Relaxed point defects in ScNa3Ge2Se6 (P312)

Each is one defect in a periodic cell, named by the atoms that it adds and removes. Nearby atoms may have rearranged, and its site needn't be the most stable one. Unless it was free, the lattice is the bulk crystal's, which may come from another functional.

One Na vacancy (Ge8Na11Sc4Se24, charge -1), relaxed in r2SCAN+rVV10:
47
Lattice="-6.7807 0 7.486 -6.7807 0 -7.486 0 -11.7446 0" pbc="T T T"
Se -7.73 -9.684 -5.599
Se -7.913 -6.095 -5.604
Se -8.046 -1.919 -5.517
Ge -6.788 -11.732 -4.955
Sc -6.779 -7.84 -3.836
Na -6.802 -3.965 -3.786
Ge -6.78 -11.739 -2.563
Ge -10.183 -5.876 -2.555
Ge -3.384 -5.887 -2.557
Se -5.757 -9.688 -1.991
Se -8.875 -7.778 -2.016
Se -5.681 -6.032 -1.998
Se -9.15 -3.815 -1.987
Se -2.377 -3.813 -1.989
Se -5.528 -1.924 -1.997
Se -9.071 -0.132 -1.973
Se -2.294 -0.134 -1.999
Se -2.071 -7.722 -1.913
Na -10.249 -9.706 -0.006
Na -3.296 -9.714 -0.009
Na -6.778 -7.837 -0.007
Na -6.776 -3.941 -0.009
Na -10.17 -1.957 0
Na -3.386 -1.95 -0.017
Se -11.488 -7.72 1.893
Se -7.804 -9.688 1.974
Se -4.683 -7.777 1.997
Se -7.877 -6.03 1.982
Se -11.182 -3.813 1.972
Se -4.406 -3.814 1.967
Se -8.03 -1.926 1.979
Se -11.265 -0.136 1.98
Se -4.488 -0.13 1.958
Ge -6.781 -11.74 2.544
Ge -10.174 -5.887 2.538
Ge -3.375 -5.875 2.541
Na -3.392 -9.779 3.735
Na -10.174 -9.707 3.734
Sc -10.17 -1.959 3.734
Sc -3.389 -1.956 3.734
Sc -6.777 -7.839 3.819
Na -6.757 -3.965 3.77
Ge -6.771 -11.73 4.938
Se -5.512 -1.918 5.498
Se -5.826 -9.685 5.58
Se -5.644 -6.097 5.591
Na -6.779 -4.042 7.477

One Sc vacancy (Ge8Na12Sc3Se24, charge -3), relaxed in r2SCAN+rVV10:
47
Lattice="-6.7807 0 7.486 -6.7807 0 -7.486 0 -11.7446 0" pbc="T T T"
Na -6.777 -7.829 -7.448
Se -7.874 -9.851 -5.787
Se -8.006 -5.878 -5.803
Se -8.017 -2.002 -5.414
Ge -6.837 -11.716 -4.958
Na -9.968 -9.679 -3.767
Sc -3.429 -1.974 -3.775
Na -3.591 -9.68 -3.733
Na -6.783 -4.226 -3.748
Sc -10.139 -1.975 -3.717
Ge -6.731 -11.714 -2.533
Ge -10.149 -5.942 -2.534
Ge -3.429 -5.847 -2.53
Se -2.31 -3.778 -2.065
Se -5.551 -2.002 -2.078
Se -2.12 -7.778 -2.01
Se -9.165 -3.836 -1.958
Se -9.055 -0.14 -1.976
Se -2.315 -0.128 -2.019
Se -8.979 -7.782 -1.837
Se -5.687 -9.847 -1.718
Se -5.562 -5.882 -1.695
Na -3.392 -9.839 -0.003
Na -10.178 -9.684 -0.005
Na -6.784 -7.829 -0.045
Na -6.739 -3.895 0.025
Na -0.043 -3.888 -0.031
Na -3.39 -2.006 -0.003
Na -10.17 -1.941 -0.005
Se -11.37 -7.782 1.837
Se -11.177 -3.837 1.949
Se -7.833 -9.695 2
Se -4.666 -7.776 2.005
Se -7.861 -5.987 2.004
Se -8.036 -1.897 1.954
Se -11.294 -0.142 1.968
Se -4.471 -0.128 2.012
Se -4.475 -3.777 2.06
Ge -6.769 -11.728 2.543
Ge -10.196 -5.944 2.529
Ge -3.356 -5.847 2.524
Sc -6.784 -7.803 3.74
Na -6.783 -3.907 3.739
Ge -6.798 -11.728 4.936
Se -5.732 -9.695 5.473
Se -5.702 -5.987 5.476
Se -5.53 -1.897 5.527

One Sc vacancy (Ge8Na12Sc3Se24, charge -2, atomic moments summing to 0.6 μB), relaxed in r2SCAN+rVV10:
47
Lattice="-6.7807 0 7.486 -6.7807 0 -7.486 0 -11.7446 0" pbc="T T T"
Se -7.877 -9.788 -5.698
Se -7.935 -5.905 -5.711
Se -8.033 -1.982 -5.433
Ge -6.859 -11.704 -4.958
Na -3.616 -9.661 -3.854
Sc -3.423 -1.974 -3.769
Na -6.784 -4.123 -3.747
Sc -10.148 -1.975 -3.725
Na -9.948 -9.669 -3.647
Ge -3.483 -5.905 -2.573
Ge -6.709 -11.701 -2.542
Ge -10.229 -5.875 -2.471
Se -2.165 -7.814 -2.056
Se -2.365 -3.842 -2.094
Se -5.535 -1.977 -2.059
Se -9.028 -0.174 -1.977
Se -2.319 -0.139 -2.024
Se -9.168 -3.821 -1.94
Se -5.698 -9.774 -1.816
Se -5.633 -5.906 -1.784
Se -9.267 -7.677 -1.328
Na -10.161 -10.124 -0.007
Na -3.4 -9.889 -0.006
Na -6.706 -7.83 -0.019
Na -0.069 -7.834 0.024
Na -6.712 -3.874 0.018
Na -0.079 -3.874 -0.029
Na -10.173 -1.965 -0.002
Na -3.391 -2.02 -0.003
Se -11.058 -7.672 1.307
Se -11.181 -3.822 1.934
Se -7.816 -9.691 1.976
Se -7.782 -5.927 2.027
Se -8.042 -1.883 1.95
Se -11.318 -0.168 1.967
Se -4.47 -0.139 2.015
Se -4.62 -7.814 2.057
Se -4.425 -3.841 2.085
Ge -6.763 -11.726 2.544
Ge -10.112 -5.875 2.466
Ge -3.302 -5.904 2.568
Sc -6.784 -7.81 3.743
Na -6.779 -3.834 3.747
Ge -6.807 -11.723 4.934
Se -5.75 -9.69 5.503
Se -5.774 -5.934 5.466
Se -5.525 -1.879 5.533

One Ge vacancy (Ge7Na12Sc4Se24, charge +2), loosely relaxed in r2SCAN+rVV10:
47
Lattice="-6.7807 0 7.486 -6.7807 0 -7.486 0 -11.7446 0" pbc="T T T"
Se -6.563 -0.5 -6.274
Se -8.248 -2.145 -5.798
Se -7.82 -6.189 -5.48
Se -7.262 -10.468 -4.9
Na -6.845 -3.9 -3.864
Sc -10.139 -1.933 -3.738
Sc -6.556 -7.607 -3.544
Ge -6.828 -11.431 -2.685
Ge -3.305 -5.858 -2.516
Ge -10.103 -5.85 -2.541
Se -5.601 -1.676 -2.501
Se -8.783 -7.763 -2.028
Se -9.108 -3.784 -1.967
Se -9.031 -0.09 -1.977
Se -2.305 -0.145 -2.025
Se -5.666 -9.571 -1.865
Se -2.064 -7.762 -1.909
Se -5.587 -5.834 -1.871
Se -2.274 -3.828 -1.867
Na -3.701 -1.907 -0.16
Na -10.004 -9.551 -0.107
Na -3.424 -9.823 0.007
Na -13.49 -4.123 0.025
Na -10.165 -1.926 0.025
Na -13.485 -7.878 0.058
Na -6.75 -7.747 0.062
Na -6.879 -3.858 0.055
Se -7.806 -9.659 2
Se -11.362 -7.782 2.033
Se -4.611 -7.802 1.996
Se -7.812 -5.972 2.015
Se -11.153 -3.799 2.012
Se -4.268 -3.814 1.962
Se -8.096 -1.823 1.981
Se -4.492 -0.145 1.965
Ge -6.764 -11.69 2.577
Ge -3.327 -5.909 2.562
Ge -10.093 -5.841 2.57
Na -3.426 -9.785 3.766
Na -10.105 -9.715 3.811
Sc -6.733 -7.825 3.783
Na -6.678 -3.914 3.767
Sc -9.977 -2.135 3.865
Ge -6.762 -11.742 4.969
Se -5.468 -1.895 5.536
Se -5.757 -9.699 5.584
Se -5.589 -6.055 5.553

One Ge vacancy (Ge7Na12Sc4Se24, charge -2), loosely relaxed in r2SCAN+rVV10:
47
Lattice="-6.7807 0 7.486 -6.7807 0 -7.486 0 -11.7446 0" pbc="T T T"
Na -6.863 -7.96 -7.385
Na -6.836 -3.791 -7.355
Se -7.893 -6.013 -5.512
Se -7.749 -9.835 -5.235
Se -7.964 -1.775 -5.202
Sc -3.48 -1.905 -3.752
Na -10.175 -9.786 -3.702
Na -3.388 -9.788 -3.742
Sc -6.787 -7.922 -3.727
Na -6.776 -3.942 -3.711
Sc -10.094 -1.908 -3.682
Ge -6.786 -0.002 -3.714
Ge -10.172 -5.864 -2.482
Ge -3.402 -5.849 -2.546
Se -5.819 -9.839 -2.229
Se -5.597 -1.776 -2.227
Se -8.932 -0.125 -2.172
Se -2.131 -7.777 -1.979
Se -8.921 -7.78 -1.913
Se -5.67 -6.029 -1.924
Se -9.173 -3.818 -1.877
Se -2.37 -3.814 -1.946
Se -2.284 -0.134 -1.928
Na -6.71 -7.979 -0.056
Na -6.727 -3.804 -0.074
Na -10.187 -9.904 0.041
Na -3.382 -1.95 0.029
Na -10.16 -1.75 0.024
Na -3.338 -9.843 0.058
Se -11.169 -3.818 1.921
Se -7.783 -9.702 1.998
Se -11.427 -7.778 1.956
Se -4.654 -7.771 2.02
Se -7.867 -6.033 1.972
Se -4.415 -3.811 1.996
Se -8.034 -1.928 1.974
Se -4.498 -0.136 1.979
Se -11.413 -0.126 2.209
Ge -10.171 -5.865 2.53
Ge -3.381 -5.845 2.593
Ge -6.777 -0.029 2.566
Sc -6.782 -7.828 3.765
Na -6.781 -3.913 3.776
Ge -6.785 -0.02 4.97
Se -5.776 -9.694 5.537
Se -5.695 -6.035 5.562
Se -5.526 -1.919 5.573

One Ge vacancy (Ge7Na12Sc4Se24, charge -4), loosely relaxed in r2SCAN+rVV10:
47
Lattice="-6.7807 0 7.486 -6.7807 0 -7.486 0 -11.7446 0" pbc="T T T"
Na -6.897 -3.72 -7.318
Se -7.875 -5.915 -5.484
Se -7.83 -9.658 -5.358
Se -8.105 -1.889 -5.338
Ge -6.78 -11.728 -3.713
Na -10.135 -9.824 -3.697
Na -3.422 -9.813 -3.746
Sc -6.782 -7.991 -3.724
Na -6.78 -3.83 -3.719
Sc -10.049 -1.882 -3.695
Sc -3.513 -1.881 -3.745
Ge -10.151 -5.88 -2.484
Ge -3.419 -5.833 -2.544
Se -5.729 -9.659 -2.097
Se -5.461 -1.885 -2.102
Se -9.076 -0.159 -2.061
Se -2.142 -7.777 -1.996
Se -5.69 -5.915 -1.953
Se -2.282 -3.863 -1.969
Se -8.918 -7.797 -1.887
Se -9.17 -3.83 -1.86
Se -2.286 -0.136 -1.916
Na -6.659 -7.893 -0.06
Na -6.673 -3.731 -0.116
Na -10.171 -10.014 0.03
Na -3.378 -9.824 0.037
Na -3.394 -2.044 0.027
Na -10.167 -1.79 0.026
Na -0.117 -7.881 0.102
Se -11.426 -7.789 1.929
Se -11.175 -3.827 1.907
Se -7.764 -9.702 2
Se -4.644 -7.776 2.047
Se -7.884 -6.049 1.985
Se -4.51 -3.863 2.025
Se -7.977 -1.98 1.99
Se -4.496 -0.137 1.967
Se -11.259 -0.154 2.114
Ge -10.192 -5.877 2.533
Ge -3.367 -5.833 2.592
Ge -6.768 -0.049 2.567
Sc -6.782 -7.847 3.77
Na -6.781 -3.956 3.776
Ge -6.793 -0.049 4.975
Se -5.792 -9.702 5.535
Se -5.678 -6.049 5.555
Se -5.583 -1.978 5.555

One Ge vacancy (Ge7Na12Sc4Se24, charge +3, atomic moments summing to 0.6 μB), loosely relaxed in r2SCAN+rVV10:
47
Lattice="-6.7807 0 7.486 -6.7807 0 -7.486 0 -11.7446 0" pbc="T T T"
Se -6.919 -0.501 -6.402
Se -8.313 -2.24 -5.675
Se -7.807 -6.155 -5.487
Se -7.143 -10.483 -4.893
Na -6.777 -3.978 -3.791
Sc -10.237 -1.92 -3.636
Sc -6.555 -7.55 -3.533
Ge -6.827 -11.489 -2.666
Ge -3.271 -5.852 -2.506
Ge -10.112 -5.849 -2.542
Se -5.595 -1.714 -2.526
Se -8.783 -7.747 -2.037
Se -9.099 -3.784 -2.002
Se -9.036 -0.087 -1.975
Se -2.314 -0.122 -2.045
Se -5.695 -9.582 -1.924
Se -2.05 -7.769 -1.915
Se -5.549 -5.847 -1.831
Se -2.25 -3.82 -1.837
Na -3.758 -1.887 -0.194
Na -10.003 -9.518 -0.095
Na -3.454 -9.781 -0.02
Na -13.456 -4.139 0.02
Na -10.109 -1.962 0.015
Na -13.482 -7.864 0.051
Na -6.753 -7.76 0.053
Na -6.883 -3.887 0.05
Se -7.783 -9.665 1.987
Se -4.608 -7.789 1.978
Se -11.367 -7.75 2.043
Se -7.806 -5.978 2.006
Se -11.147 -3.775 2.023
Se -4.223 -3.789 1.955
Se -8.05 -1.847 1.981
Se -4.453 -0.139 1.98
Ge -6.744 -11.693 2.555
Ge -3.316 -5.913 2.552
Ge -10.082 -5.819 2.576
Na -3.405 -9.76 3.759
Na -10.092 -9.698 3.783
Sc -6.729 -7.825 3.779
Na -6.676 -3.922 3.772
Sc -9.926 -2.142 3.872
Ge -6.769 -11.722 4.944
Se -5.589 -6.046 5.543
Se -5.748 -9.702 5.589
Se -5.516 -1.886 5.59

One Ge vacancy (Ge7Na12Sc4Se24, charge +1, atomic moments summing to 0.6 μB), relaxed in r2SCAN+rVV10:
47
Lattice="-6.7807 0 7.486 -6.7807 0 -7.486 0 -11.7446 0" pbc="T T T"
Na -6.721 -7.913 -7.419
Se -6.289 -0.725 -6.251
Se -8.121 -2.12 -5.73
Se -7.832 -6.172 -5.492
Se -7.319 -10.178 -4.814
Na -6.804 -3.929 -3.819
Sc -10.092 -1.912 -3.765
Na -10.144 -9.761 -3.728
Na -3.343 -9.734 -3.656
Sc -6.646 -7.794 -3.606
Ge -6.861 -11.339 -2.743
Ge -3.353 -5.875 -2.516
Ge -10.116 -5.83 -2.531
Se -5.62 -1.615 -2.459
Se -8.831 -7.731 -1.962
Se -9.109 -3.771 -1.963
Se -2.287 -0.163 -2.02
Se -9.039 -0.086 -1.977
Se -2.07 -7.765 -1.915
Se -5.623 -5.899 -1.906
Se -2.331 -3.819 -1.912
Se -5.641 -9.586 -1.785
Na -10.027 -9.579 -0.108
Na -3.613 -1.915 -0.124
Na -13.513 -4.036 -0.006
Na -6.853 -3.867 0.034
Na -10.214 -1.925 0.011
Na -3.373 -9.833 0.051
Na -6.748 -7.737 0.065
Se -7.813 -9.659 2.006
Se -11.368 -7.811 2.022
Se -4.614 -7.792 2.014
Se -7.82 -5.975 2.022
Se -11.157 -3.832 1.986
Se -4.296 -3.805 1.966
Se -8.125 -1.811 1.967
Se -4.486 -0.136 1.956
Ge -6.767 -11.696 2.567
Ge -10.111 -5.873 2.571
Ge -3.328 -5.889 2.565
Na -6.709 -3.905 3.743
Sc -6.738 -7.821 3.785
Sc -10.065 -2.111 3.83
Ge -6.749 -0.015 4.958
Se -5.438 -1.92 5.44
Se -5.749 -9.706 5.561
Se -5.612 -6.037 5.554

One Ge vacancy (Ge7Na12Sc4Se24, charge -1, atomic moments summing to 0.6 μB), relaxed in r2SCAN+rVV10:
47
Lattice="-6.7807 0 7.486 -6.7807 0 -7.486 0 -11.7446 0" pbc="T T T"
Na -6.859 -7.959 -7.388
Na -6.816 -3.826 -7.371
Se -7.89 -6.019 -5.514
Se -7.743 -9.842 -5.226
Se -7.932 -1.765 -5.215
Ge -6.784 -11.703 -3.734
Na -10.17 -9.774 -3.69
Sc -6.795 -7.892 -3.726
Na -6.776 -3.951 -3.71
Sc -10.096 -1.92 -3.69
Sc -3.466 -1.924 -3.748
Ge -10.178 -5.865 -2.482
Ge -3.404 -5.859 -2.539
Se -5.833 -9.852 -2.236
Se -5.636 -1.755 -2.228
Se -8.921 -0.15 -2.133
Se -2.131 -7.785 -1.978
Se -8.916 -7.775 -1.909
Se -5.67 -6.037 -1.917
Se -9.178 -3.811 -1.885
Se -2.396 -3.805 -1.943
Se -2.301 -0.139 -1.948
Na -6.734 -3.826 -0.071
Na -10.182 -9.872 0.033
Na -6.709 -7.973 -0.045
Na -3.397 -1.93 0.026
Na -10.163 -1.766 0.024
Na -3.339 -9.84 0.059
Se -11.163 -3.82 1.936
Se -7.788 -9.702 1.991
Se -11.433 -7.778 1.96
Se -4.649 -7.771 2.022
Se -7.863 -6.03 1.979
Se -4.391 -3.798 1.997
Se -8.034 -1.922 1.983
Se -4.485 -0.138 1.999
Se -11.421 -0.167 2.175
Ge -10.165 -5.874 2.534
Ge -3.379 -5.849 2.594
Ge -6.777 -0.014 2.57
Na -10.173 -9.784 3.733
Sc -6.78 -7.824 3.764
Na -6.78 -3.919 3.777
Ge -6.788 -0.01 4.968
Se -5.776 -9.697 5.544
Se -5.699 -6.036 5.563
Se -5.523 -1.912 5.56

One Ge vacancy (Ge7Na12Sc4Se24, charge -3, atomic moments summing to 0.7 μB), relaxed in r2SCAN+rVV10:
47
Lattice="-6.7807 0 7.486 -6.7807 0 -7.486 0 -11.7446 0" pbc="T T T"
Na -6.881 -3.738 -7.32
Se -7.883 -5.964 -5.499
Se -7.787 -9.752 -5.295
Se -8.027 -1.831 -5.267
Sc -3.503 -1.893 -3.752
Ge -6.782 -11.732 -3.711
Na -10.156 -9.803 -3.7
Na -3.405 -9.801 -3.749
Sc -6.784 -7.961 -3.724
Na -6.779 -3.89 -3.713
Sc -10.062 -1.891 -3.683
Ge -10.161 -5.874 -2.484
Ge -3.408 -5.841 -2.543
Se -5.775 -9.755 -2.159
Se -5.533 -1.827 -2.162
Se -9.002 -0.137 -2.106
Se -2.138 -7.78 -1.985
Se -2.322 -3.836 -1.961
Se -8.918 -7.79 -1.901
Se -5.678 -5.968 -1.937
Se -9.174 -3.824 -1.867
Se -2.288 -0.136 -1.927
Na -6.679 -7.933 -0.061
Na -6.689 -3.744 -0.112
Na -10.174 -9.983 0.033
Na -3.382 -9.838 0.034
Na -3.387 -1.992 0.028
Na -10.172 -1.767 0.027
Na -0.096 -7.928 0.104
Se -11.426 -7.783 1.947
Se -11.171 -3.824 1.916
Se -7.772 -9.702 1.997
Se -4.645 -7.773 2.032
Se -7.873 -6.041 1.98
Se -4.46 -3.833 2.01
Se -8.007 -1.955 1.98
Se -4.496 -0.138 1.977
Se -11.344 -0.138 2.16
Ge -10.178 -5.873 2.534
Ge -3.373 -5.837 2.592
Ge -6.774 -0.04 2.565
Sc -6.781 -7.836 3.768
Na -6.775 -3.934 3.773
Ge -6.79 -0.04 4.971
Se -5.786 -9.704 5.534
Se -5.686 -6.044 5.558
Se -5.555 -1.952 5.563

One Se vacancy (Ge8Na12Sc4Se23, charge +2), relaxed in r2SCAN+rVV10:
47
Lattice="-6.7807 0 7.486 -6.7807 0 -7.486 0 -11.7446 0" pbc="T T T"
Se -8.038 -1.89 -5.527
Se -7.793 -9.644 -5.422
Ge -6.746 -11.732 -4.925
Na -6.711 -3.866 -3.743
Sc -6.583 -8.104 -3.484
Ge -10.004 -5.869 -2.459
Ge -3.404 -5.862 -2.538
Ge -6.762 -0.075 -2.529
Se -8.883 -7.862 -2.019
Se -5.716 -6.04 -1.994
Se -9.075 -3.787 -2.03
Se -5.487 -1.962 -1.972
Se -2.257 -0.16 -2
Se -9.048 -0.147 -1.968
Se -2.113 -7.751 -1.944
Se -2.385 -3.824 -1.949
Se -5.655 -9.83 -1.807
Na -3.212 -9.887 -0.009
Na -10.228 -9.825 0.024
Na -13.525 -7.872 -0.029
Na -6.847 -7.828 0.008
Na -6.826 -3.908 -0.011
Na -10.167 -1.959 -0.021
Na -3.361 -1.908 -0.038
Se -7.839 -9.695 1.941
Se -4.701 -7.82 1.916
Se -11.222 -3.832 1.936
Se -4.48 -3.771 1.922
Se -8.065 -1.907 1.946
Se -4.502 -0.132 1.921
Se -11.56 -7.734 2.016
Se -7.923 -6.025 1.974
Se -11.266 -0.142 1.957
Ge -6.797 0.001 2.499
Ge -10.203 -5.862 2.559
Ge -3.93 -5.83 2.737
Na -10.133 -9.81 3.742
Na -3.421 -9.823 3.727
Sc -6.844 -7.885 3.712
Na -6.866 -3.868 3.729
Sc -10.161 -1.964 3.725
Sc -3.379 -1.874 3.711
Ge -6.769 -11.732 4.887
Se -5.576 -5.999 5.4
Se -5.471 -1.887 5.432
Se -5.761 -9.683 5.477
Na -6.682 -3.651 7.342

One Se vacancy (Ge8Na12Sc4Se23, charge -2), relaxed in r2SCAN+rVV10:
47
Lattice="-6.7807 0 7.486 -6.7807 0 -7.486 0 -11.7446 0" pbc="T T T"
Ge -6.836 -11.706 -5.706
Se -8.114 -2.263 -5.459
Se -7.998 -9.218 -5.357
Sc -3.418 -1.909 -3.765
Na -3.385 -9.779 -3.687
Na -10.233 -9.743 -3.662
Na -6.75 -3.934 -3.668
Sc -6.762 -8.029 -3.483
Ge -6.83 -0.041 -3.117
Ge -10.089 -5.89 -2.806
Ge -3.42 -5.84 -2.525
Se -5.541 -1.865 -2.137
Se -9.031 -0.173 -2.141
Se -5.758 -9.865 -1.993
Se -2.148 -7.744 -1.929
Se -5.709 -6.005 -1.916
Se -9.157 -3.858 -1.948
Se -2.391 -3.811 -1.929
Se -2.274 -0.169 -1.883
Se -8.908 -7.762 -1.845
Na -10.136 -9.848 0.009
Na -6.77 -3.912 0.028
Na -10.037 -1.878 -0.001
Na -3.39 -9.725 0.132
Na -6.741 -7.912 0.055
Na -0.057 -7.693 0.061
Na -3.51 -2.062 0.077
Se -11.21 -3.817 1.939
Se -7.805 -9.713 2.042
Se -11.569 -7.711 2.043
Se -7.931 -6.041 2.006
Se -7.951 -1.979 2.04
Se -11.069 -0.109 2.032
Se -4.477 -0.11 1.989
Se -4.71 -7.732 2.056
Se -4.566 -3.907 2.088
Ge -3.07 -5.877 2.188
Ge -10.21 -5.86 2.566
Ge -6.749 -0.023 2.608
Sc -3.345 -2.068 3.687
Sc -6.759 -7.817 3.774
Na -6.806 -3.963 3.83
Ge -6.774 -0.017 5.016
Se -5.599 -6.042 5.469
Se -5.815 -9.678 5.613
Se -5.485 -1.914 5.566
Na -6.74 -3.761 7.41

One Se vacancy (Ge8Na12Sc4Se23, charge -4), relaxed in r2SCAN+rVV10:
47
Lattice="-6.7807 0 7.486 -6.7807 0 -7.486 0 -11.7446 0" pbc="T T T"
Ge -6.802 -11.669 -5.683
Se -8.094 -2.237 -5.501
Se -8.029 -9.184 -5.411
Se -4.804 -7.642 -5.278
Na -3.409 -9.745 -3.733
Na -6.751 -3.839 -3.696
Sc -6.809 -8.006 -3.472
Ge -6.797 -0.016 -3.095
Ge -10.094 -5.95 -2.875
Se -9.017 -0.211 -2.176
Se -6.098 -5.957 -2.058
Se -5.513 -1.83 -2.108
Se -2.004 -7.953 -2.009
Se -9.224 -3.865 -2.003
Se -2.176 -3.626 -2.046
Se -5.782 -9.844 -1.943
Se -9.08 -7.895 -1.875
Se -2.255 -0.045 -1.919
Ge -3.457 -5.832 -1.699
Na -10.151 -9.872 0.045
Na -13.483 -7.828 0.004
Na -6.886 -7.76 0.026
Na -6.841 -3.995 0.004
Na -3.415 -2.057 -0.013
Na -10.087 -1.933 0.008
Na -3.357 -9.645 0.053
Se -4.46 -0.13 1.921
Se -7.788 -9.72 1.964
Se -4.743 -7.743 1.958
Se -4.536 -3.914 1.992
Se -7.934 -1.966 1.961
Se -11.047 -0.113 2.02
Ge -3.064 -5.933 2.07
Se -11.154 -3.853 2.105
Se -8.049 -6.063 2.164
Ge -6.739 -0.017 2.545
Ge -10.255 -5.858 3.185
Sc -3.344 -2.087 3.627
Na -3.439 -9.79 3.713
Na -6.749 -3.976 3.738
Sc -6.804 -7.803 3.776
Sc -10.136 -1.957 3.754
Ge -6.76 -11.737 4.965
Se -5.601 -6.023 5.433
Se -5.646 -9.739 5.538
Se -5.465 -1.906 5.499
Na -6.689 -3.749 7.377

One Se vacancy (Ge8Na12Sc4Se23, charge +1, atomic moments summing to 0.6 μB), relaxed in r2SCAN+rVV10:
47
Lattice="-6.7807 0 7.486 -6.7807 0 -7.486 0 -11.7446 0" pbc="T T T"
Se -8.045 -1.885 -5.55
Se -7.813 -9.646 -5.433
Ge -6.759 -11.732 -4.938
Na -6.766 -3.871 -3.743
Sc -6.662 -8.079 -3.478
Ge -10.088 -5.877 -2.631
Ge -3.41 -5.858 -2.536
Ge -6.794 -0.07 -2.541
Se -8.895 -7.822 -1.984
Se -5.723 -6.028 -1.992
Se -9.124 -3.816 -2.034
Se -2.386 -3.815 -1.958
Se -5.515 -1.959 -1.983
Se -9.072 -0.154 -1.978
Se -2.285 -0.153 -1.97
Se -2.12 -7.744 -1.943
Se -5.684 -9.822 -1.838
Na -10.212 -9.781 0.008
Na -3.317 -9.821 0.046
Na -13.555 -7.826 -0.003
Na -6.796 -7.829 0.027
Na -6.807 -3.923 0.009
Na -10.158 -1.978 -0.018
Na -3.429 -1.948 -0.006
Se -4.682 -7.796 1.95
Se -7.827 -9.678 1.965
Se -11.586 -7.729 2.036
Se -7.937 -6.027 1.968
Se -11.236 -3.821 1.961
Se -4.423 -3.829 1.955
Se -8.058 -1.915 1.977
Se -11.266 -0.129 1.961
Se -4.511 -0.132 1.951
Ge -3.346 -5.891 2.398
Ge -6.799 -11.734 2.527
Ge -10.215 -5.861 2.561
Na -3.438 -9.8 3.748
Sc -6.786 -7.827 3.731
Na -6.8 -3.934 3.728
Sc -10.166 -1.952 3.74
Sc -3.396 -1.95 3.7
Na -10.14 -9.788 3.752
Ge -6.792 -11.731 4.916
Se -5.489 -1.889 5.45
Se -5.788 -9.683 5.513
Se -5.598 -6.023 5.463
Na -6.684 -3.707 7.339

One Se vacancy (Ge8Na12Sc4Se23, charge -3, atomic moments summing to 0.6 μB), loosely relaxed in r2SCAN+rVV10:
47
Lattice="-6.7807 0 7.486 -6.7807 0 -7.486 0 -11.7446 0" pbc="T T T"
Na -6.77 -7.775 -7.458
Ge -6.815 -11.684 -5.71
Se -8.112 -2.248 -5.475
Se -7.998 -9.23 -5.374
Na -3.404 -9.753 -3.723
Na -6.753 -3.888 -3.689
Sc -6.79 -8.011 -3.468
Ge -6.81 -0.032 -3.115
Ge -10.097 -5.92 -2.827
Ge -3.438 -5.834 -2.158
Se -9.023 -0.195 -2.163
Se -5.526 -1.851 -2.125
Se -5.77 -9.851 -1.971
Se -2.071 -7.892 -1.969
Se -5.929 -5.973 -1.977
Se -9.184 -3.866 -1.975
Se -2.262 -3.681 -1.986
Se -9.002 -7.836 -1.859
Se -2.263 -0.084 -1.897
Na -10.124 -9.893 0.005
Na -6.818 -7.833 0.045
Na -6.812 -3.957 0.029
Na -3.465 -2.052 0.032
Na -10.057 -1.906 -0.003
Na -3.382 -9.681 0.102
Se -7.797 -9.717 2
Se -4.728 -7.74 2.017
Se -4.547 -3.917 2.041
Se -11.178 -3.827 2.021
Se -7.942 -1.97 2.002
Se -11.047 -0.108 2.027
Se -4.471 -0.122 1.958
Se -11.589 -7.662 2.125
Se -7.993 -6.052 2.083
Ge -3.066 -5.909 2.154
Ge -6.747 -0.018 2.579
Ge -10.235 -5.852 2.865
Sc -3.346 -2.078 3.659
Sc -10.166 -1.921 3.745
Na -3.447 -9.766 3.766
Sc -6.788 -7.815 3.786
Na -6.776 -3.968 3.778
Ge -6.766 -0.001 4.992
Se -5.609 -6.03 5.454
Se -5.479 -1.909 5.533
Se -5.715 -9.71 5.577
Na -6.71 -3.754 7.401

One interstitial Sc atom (Ge8Na12Sc5Se24, charge +3), relaxed in r2SCAN+rVV10:
49
Lattice="-6.7807 0 7.486 -6.7807 0 -7.486 0 -11.7446 0" pbc="T T T"
Na -6.769 -3.801 -7.428
Se -7.75 -6.053 -5.527
Se -7.713 -9.707 -5.418
Se -7.953 -1.909 -5.404
Ge -6.692 -0.011 -4.813
Na -10.08 -9.908 -3.72
Sc -6.723 -7.888 -3.724
Na -6.72 -3.919 -3.654
Sc -10.103 -1.979 -3.723
Ge -10.105 -5.919 -2.775
Ge -6.744 -0.061 -2.414
Ge -3.244 -5.96 -2.254
Se -9.132 -3.92 -1.978
Se -2.182 -0.185 -1.958
Se -2.008 -7.918 -1.893
Se -8.812 -7.792 -1.864
Se -2.257 -3.875 -1.877
Se -5.402 -1.925 -1.888
Se -9.025 -0.225 -1.889
Se -5.754 -9.682 -1.783
Se -5.606 -6.106 -1.762
Na -10.209 -10.018 0.034
Na -3.211 -9.949 0.041
Na -13.451 -7.933 0.03
Sc -6.724 -7.898 0.034
Na -10.252 -5.796 0.034
Na -6.655 -3.761 0.046
Na -10.176 -2.005 0.046
Na -3.23 -1.97 0.038
Se -4.64 -7.837 1.83
Se -7.687 -9.696 1.859
Se -7.866 -6.121 1.946
Se -4.319 -3.85 1.936
Se -8.014 -1.946 1.976
Se -4.4 -0.204 1.952
Se -11.357 -7.847 2.095
Se -11.11 -3.93 2.105
Se -11.209 -0.201 2.059
Ge -3.286 -5.908 2.322
Ge -6.677 -0.074 2.49
Ge -10.144 -5.964 2.85
Na -6.703 -3.922 3.734
Na -10.098 -9.868 3.8
Sc -6.709 -7.908 3.793
Sc -10.09 -1.982 3.81
Ge -6.705 -0.023 4.893
Se -5.661 -9.723 5.465
Se -5.578 -6.068 5.454
Se -5.45 -1.929 5.481
